Relaxed point defects in BeZnSi2P4 (I-4)

Each is one defect in a periodic cell, named by the atoms that it adds and removes. Nearby atoms may have rearranged, and its site needn't be the most stable one. Unless it was free, the lattice is the bulk crystal's, which may come from another functional.

Cr in place of one Be atom (Be5CrP24Si12Zn6, charge -2, atomic moments summing to 3.4 μB), relaxed in HSE06:
48
Lattice="2.6211 -7.8634 -5.1778 2.6211 7.8634 -5.1778 7.8634 -2.6211 5.1778" pbc="T T T"
Zn 5.234 -2.647 -7.759
P 6.678 -3.924 -6.4
P 3.867 -1.284 -6.409
P 9.149 -1.286 -6.389
P 6.652 1.274 -6.444
P 3.838 3.959 -6.409
Si 5.284 -5.219 -5.187
Be 2.632 -2.608 -5.176
Be 7.904 -2.602 -5.176
Si 5.258 0.02 -5.186
Si 5.255 5.203 -5.162
Si 10.491 0.02 -5.139
P 6.544 -6.633 -3.951
P 3.953 -3.861 -3.959
P 6.534 -1.394 -3.963
P 3.955 1.393 -3.963
P 9.155 1.386 -3.986
P 6.546 3.809 -3.992
P 9.199 -3.847 -3.944
P 4.048 6.524 -3.853
P 11.697 -1.277 -3.827
Si 5.285 -7.893 -2.578
Zn 2.646 -5.214 -2.556
Zn 7.891 -5.25 -2.592
Si 5.227 -2.622 -2.595
Si 10.469 -2.598 -2.558
Zn 2.649 -0.018 -2.615
Zn 7.859 -0.006 -2.599
Si 5.258 2.618 -2.588
Si 10.446 2.591 -2.618
P 9.121 3.816 -1.359
P 6.47 -3.921 -1.25
P 1.356 1.446 -1.34
P 9.263 -6.575 -1.222
P 3.996 -1.352 -1.234
P 9.199 -1.348 -1.202
P 6.44 1.281 -1.235
Be 5.234 -5.253 -0.026
Si 7.821 -2.64 0.033
Be 5.223 -0.017 0.004
Be 10.466 0.002 -0.008
Si 7.817 2.613 -0.038
P 9.143 -4.022 1.23
P 6.553 -1.226 1.246
P 9.139 1.263 1.189
Zn 5.2 -2.624 2.544
Si 7.875 0.035 2.568
Cr 7.858 -2.617 5.163
